Relaxed point defects in Sr4Sb5Bi4Th8Sn3 (P3m1)

Each is one defect in a periodic cell, named by the atoms that it adds and removes. Nearby atoms may have rearranged, and its site needn't be the most stable one. Unless it was free, the lattice is the bulk crystal's, which may come from another functional.

One Sr vacancy (Bi12Sb15Sn9Sr11Th24), relaxed in r2SCAN+rVV10:
71
Lattice="0 0 11.4026 13.7509 7.9391 0 -13.7509 7.9391 0" pbc="T T T"
Sr -6.894 3.981 0.017
Sr -2.21 3.978 0.017
Sr 6.845 3.98 0.018
Sr 0.033 7.864 0.017
Sr 9.166 7.916 0.016
Sr -9.191 7.961 0.018
Sr -2.311 11.919 0.017
Sr 2.312 11.921 0.016
Bi 2.287 1.372 2.088
Sb -9.165 5.298 2.076
Bi -4.581 5.297 2.081
Sb 0.022 5.28 2.102
Bi 4.539 5.273 2.088
Bi -6.862 9.255 2.086
Bi -2.294 9.258 2.081
Bi 2.3 9.265 2.086
Bi 6.863 9.257 2.081
Bi 11.461 9.254 2.086
Sb -4.587 13.227 2.076
Bi -0.002 13.246 2.081
Th -4.582 2.646 3.918
Th 0.017 2.709 3.855
Th 4.571 2.654 3.902
Th -11.412 6.62 3.861
Th -6.922 6.591 3.877
Th -2.223 6.576 3.867
Th 2.246 6.57 3.855
Th 6.895 6.573 3.861
Th 11.409 6.589 3.875
Th -4.586 10.639 3.877
Th 0.001 10.585 3.918
Th 4.582 10.642 3.875
Sn -6.875 3.969 5.76
Sn -2.299 3.97 5.76
Sn 2.293 3.969 5.761
Sn -9.164 7.935 5.76
Bi -4.583 7.939 5.754
Sn -0.004 7.945 5.76
Bi 4.587 7.943 5.751
Sn 9.159 7.935 5.754
Sn -6.87 11.908 5.76
Sn -2.291 11.908 5.76
Sn 2.292 11.918 5.754
Bi -0.001 15.873 5.751
Th -2.313 1.348 7.647
Th -9.168 5.296 7.614
Th -4.58 5.253 7.646
Th 0.019 5.282 7.636
Th 9.164 5.291 7.614
Th -2.256 9.279 7.646
Th 2.26 9.269 7.647
Th 6.909 9.281 7.647
Th 0.001 13.193 7.647
Th 2.323 1.366 7.671
Th 4.563 5.244 7.671
Th -6.928 9.293 7.657
Sb 0.007 2.643 9.331
Sb 2.298 6.612 9.331
Sb -4.581 2.649 9.423
Sb 4.564 2.658 9.405
Sb -6.872 6.617 9.367
Sb -2.298 6.619 9.363
Sb 6.875 6.621 9.363
Sb -4.583 10.582 9.367
Sb -0.001 10.581 9.423
Sb 4.587 10.579 9.367
Sb -2.284 14.556 9.367
Sb 2.287 14.553 9.363
Sr 0.026 0.047 11.398
Sr -4.581 7.938 11.399
Sr 4.556 7.893 11.398

One Th vacancy (Bi12Sb15Sn9Sr12Th23), relaxed in r2SCAN+rVV10:
71
Lattice="0 0 11.4026 13.7509 7.9391 0 -13.7509 7.9391 0" pbc="T T T"
Sr 0.007 0.008 0.002
Sr -6.874 3.987 0.044
Sr 2.276 3.979 0.028
Sr -9.164 7.909 0.025
Sr -4.56 7.926 0.043
Sr 4.58 7.929 0.002
Sr 9.164 7.921 0.021
Sr -6.848 11.92 0.025
Sr -2.307 11.899 0.044
Sr 2.305 11.92 0.021
Sr -2.269 4.009 0.055
Sr -0.022 7.9 0.055
Sb 0.025 5.278 2.067
Bi 4.601 5.295 2.1
Sb 9.17 5.296 2.097
Bi -11.452 9.246 2.1
Bi 6.86 9.249 2.097
Bi 11.464 9.249 2.082
Bi -6.877 9.263 2.088
Bi 2.306 9.264 2.082
Sb 4.582 13.228 2.097
Bi 0.004 13.252 2.097
Bi -4.533 5.322 2.159
Bi -2.292 9.204 2.159
Th -0.016 2.773 3.83
Th 2.175 6.567 3.83
Th -4.567 2.692 3.898
Th -11.409 6.588 3.889
Th -6.866 6.586 3.869
Th 6.925 6.587 3.889
Th 11.414 6.593 3.88
Th -0.032 10.548 3.898
Th -9.164 10.584 3.923
Th -4.553 10.592 3.869
Th 4.581 10.636 3.88
Bi 0.003 0.01 5.746
Bi -4.564 7.928 5.732
Bi 4.576 7.932 5.746
Sn -2.289 3.969 5.763
Sn 2.293 3.969 5.761
Sn -9.166 7.938 5.765
Sn 0.002 7.937 5.763
Sn 9.17 7.942 5.763
Sn -6.873 11.908 5.765
Sn -2.291 11.914 5.766
Sn 2.29 11.905 5.763
Sn 6.871 11.905 5.766
Th 2.326 1.347 7.645
Th -2.32 1.367 7.64
Th -9.165 5.292 7.617
Th -4.569 5.281 7.615
Th -0.017 5.302 7.594
Th 4.58 5.251 7.645
Th -6.881 9.265 7.644
Th -2.275 9.256 7.615
Th 2.239 9.265 7.64
Th 6.909 9.283 7.646
Th -4.582 13.23 7.617
Th -0.002 13.192 7.646
Sb 0.007 2.642 9.361
Sb -4.589 2.655 9.41
Sb -11.463 6.62 9.364
Sb -6.872 6.607 9.372
Sb -2.298 6.62 9.357
Sb 2.3 6.612 9.361
Sb 6.87 6.618 9.364
Sb 11.466 6.628 9.363
Sb -9.159 10.581 9.414
Sb -4.575 10.587 9.372
Sb -0.01 10.586 9.41
Sb 4.576 10.574 9.363

One Sn vacancy (Bi12Sb15Sn8Sr12Th24), relaxed in r2SCAN+rVV10:
71
Lattice="0 0 11.4026 13.7509 7.9391 0 -13.7509 7.9391 0" pbc="T T T"
Sr -2.272 3.981 0.004
Sr 2.271 3.981 0.011
Sr 6.895 3.981 0.019
Sr -9.168 7.916 0.019
Sr 0 7.916 0.004
Sr 9.169 7.916 0.012
Sr -2.31 11.924 0.012
Sr 2.312 11.919 0.012
Sr 6.854 11.917 0.012
Bi -2.267 1.332 2.094
Bi 2.283 1.356 2.127
Sb -9.169 5.294 2.077
Bi -4.58 5.298 2.076
Sb 0.019 5.282 2.102
Bi 4.551 5.284 2.127
Sb 9.166 5.294 2.077
Bi 2.297 9.237 2.094
Bi -6.886 9.268 2.099
Bi -2.294 9.256 2.076
Bi 6.864 9.251 2.078
Bi 0.004 13.247 2.078
Th -0.052 2.688 3.876
Th -6.915 6.569 3.895
Th -2.253 6.594 3.89
Th 2.23 6.64 3.876
Th 6.931 6.588 3.894
Th -9.12 10.558 3.929
Th -4.563 10.643 3.895
Th -0.009 10.602 3.933
Th 9.148 10.584 3.933
Th 4.591 10.65 3.897
Th -2.344 14.517 3.897
Th 2.343 14.521 3.894
Bi 0.008 0.015 5.749
Bi -4.583 7.939 5.749
Bi 4.575 7.925 5.749
Sn -2.284 3.969 5.756
Sn 6.866 3.969 5.761
Sn -9.171 7.947 5.761
Sn 0.004 7.932 5.756
Sn 9.167 7.94 5.759
Sn -2.29 11.911 5.76
Sn 2.291 11.909 5.759
Sn 6.875 11.906 5.76
Th -4.604 5.252 7.626
Th -0.048 5.32 7.599
Th 4.641 5.273 7.643
Th -11.413 9.223 7.643
Th -6.9 9.276 7.629
Th -2.267 9.3 7.626
Th 2.256 9.288 7.625
Th 6.913 9.292 7.624
Th 11.418 9.28 7.625
Th -4.564 13.233 7.597
Th -0.007 13.184 7.624
Th 4.593 13.214 7.597
Sb 0.033 2.658 9.317
Sb -2.277 6.607 9.345
Sb 2.298 6.582 9.317
Sb -4.581 2.645 9.42
Sb 4.562 2.659 9.389
Sb -11.461 6.639 9.354
Sb -6.876 6.621 9.37
Sb 6.854 6.606 9.354
Sb 11.469 6.626 9.369
Sb -4.589 10.583 9.37
Sb 0.003 10.584 9.42
Sb 4.579 10.572 9.369
Sr 0.004 0.006 11.394
Sr -4.584 7.939 11.393
Sr 4.58 7.932 11.394

One Bi vacancy (Bi11Sb15Sn9Sr12Th24), relaxed in r2SCAN+rVV10:
71
Lattice="0 0 11.4026 13.7509 7.9391 0 -13.7509 7.9391 0" pbc="T T T"
Sr -2.281 3.987 0.013
Sr 2.267 3.984 0.012
Sr -0.01 7.921 0.013
Sr 9.168 7.91 0.012
Sr -2.307 11.924 0.011
Sr 2.318 11.923 0.012
Sr 6.854 11.914 0.011
Bi -2.284 1.321 2.076
Sb -9.14 5.32 2.085
Bi -4.621 5.337 2.091
Sb -0.006 5.296 2.08
Bi 4.597 5.254 2.092
Bi -11.418 9.27 2.092
Bi -2.349 9.273 2.091
Bi 2.298 9.256 2.076
Bi 6.869 9.253 2.083
Sb -4.594 13.194 2.085
Bi 0.004 13.242 2.083
Th -0.005 2.704 3.883
Th -11.408 6.587 3.894
Th -6.932 6.561 3.944
Th -2.247 6.59 3.893
Th 2.239 6.592 3.883
Th 6.926 6.586 3.894
Th 11.414 6.593 3.883
Th 0.005 10.585 3.922
Th 4.581 10.636 3.883
Th 9.17 10.582 3.922
Th -4.564 10.662 3.944
Th 4.568 2.655 3.981
Bi -0.001 0 5.748
Bi -4.585 7.94 5.747
Bi 4.583 7.94 5.748
Sn -6.874 3.987 5.756
Sn -2.29 3.969 5.755
Sn 2.31 3.959 5.753
Sn 6.875 3.97 5.758
Sn -9.168 7.939 5.758
Sn 0.002 7.938 5.755
Sn 9.168 7.944 5.756
Sn -2.307 11.898 5.756
Sn 2.288 11.905 5.756
Th -2.325 1.344 7.634
Th 2.321 1.343 7.638
Th -4.58 5.252 7.634
Th 0.003 5.291 7.599
Th 4.581 5.258 7.638
Th 9.169 5.3 7.607
Th -6.91 9.282 7.626
Th -2.254 9.28 7.634
Th 2.258 9.28 7.634
Th 6.91 9.284 7.629
Th -0.001 13.191 7.629
Th 4.578 13.227 7.607
Sb -0.002 2.645 9.364
Sb -11.461 6.62 9.366
Sb -6.873 6.627 9.379
Sb -2.298 6.619 9.365
Sb 2.292 6.618 9.364
Sb 6.871 6.616 9.366
Sb -9.159 10.581 9.435
Sb -4.592 10.577 9.379
Sb 0.001 10.587 9.418
Sb 4.585 10.576 9.363
Sb 9.166 10.584 9.418
Sb -2.283 14.558 9.363
Sr 0.009 0.005 11.396
Sr 6.898 3.997 11.399
Sr -9.18 7.906 11.399
Sr -4.573 7.933 11.375
Sr 4.584 7.929 11.396

One Sb vacancy (Bi12Sb14Sn9Sr12Th24), relaxed in r2SCAN+rVV10:
71
Lattice="0 0 11.4026 13.7509 7.9391 0 -13.7509 7.9391 0" pbc="T T T"
Sr -2.271 3.974 0.02
Sr 2.276 3.979 0.015
Sr -9.16 7.912 0.013
Sr 0.007 7.919 0.02
Sr 9.167 7.923 0.014
Sr -6.848 11.916 0.013
Sr -2.312 11.924 0.015
Sr 2.305 11.917 0.014
Sr 6.852 11.918 0.015
Bi -2.285 1.324 2.081
Bi 2.288 1.32 2.084
Bi -4.575 5.305 2.069
Sb -0.009 5.298 2.065
Bi 4.584 5.298 2.084
Sb 9.169 5.294 2.079
Bi -2.298 9.248 2.069
Bi -6.864 9.256 2.079
Bi 2.295 9.256 2.081
Bi 6.865 9.26 2.084
Bi -0.003 13.243 2.084
Sb 4.583 13.23 2.079
Th 4.583 2.647 3.929
Th 0.002 2.7 3.882
Th -11.411 6.589 3.886
Th -6.927 6.59 3.884
Th -2.244 6.588 3.896
Th 2.247 6.588 3.882
Th 6.923 6.588 3.886
Th 11.409 6.588 3.889
Th -4.587 10.643 3.884
Th 0.004 10.589 3.921
Th 4.583 10.643 3.889
Th 9.167 10.58 3.921
Bi 0 0 5.751
Sn -6.861 3.979 5.762
Sn -2.293 3.974 5.768
Sn 2.278 3.978 5.766
Sn 6.873 3.97 5.761
Sn -9.169 7.941 5.761
Bi -4.582 7.938 5.755
Sn -0.004 7.938 5.768
Bi 4.584 7.939 5.751
Sn 9.167 7.938 5.761
Sn -2.293 11.891 5.762
Sn 2.292 11.909 5.761
Th -2.327 1.344 7.628
Th -4.616 5.231 7.58
Th 0.028 5.277 7.555
Th 4.59 5.252 7.637
Th 9.164 5.299 7.606
Th -11.421 9.277 7.637
Th -6.908 9.281 7.628
Th -2.255 9.321 7.58
Th 2.256 9.282 7.628
Th 6.905 9.277 7.637
Th 0.002 13.199 7.637
Th 4.577 13.231 7.606
Sb -4.575 2.681 9.411
Sb -0.01 2.678 9.356
Sb -11.464 6.618 9.371
Sb -6.834 6.607 9.355
Sb 2.26 6.609 9.356
Sb 6.871 6.619 9.371
Sb 11.463 6.623 9.364
Sb -9.162 10.583 9.419
Sb -4.556 10.554 9.355
Sb -0.025 10.561 9.411
Sb 4.58 10.579 9.364
Sr 0 0.008 11.395
Sr -4.584 7.939 11.397
Sr 4.577 7.935 11.395
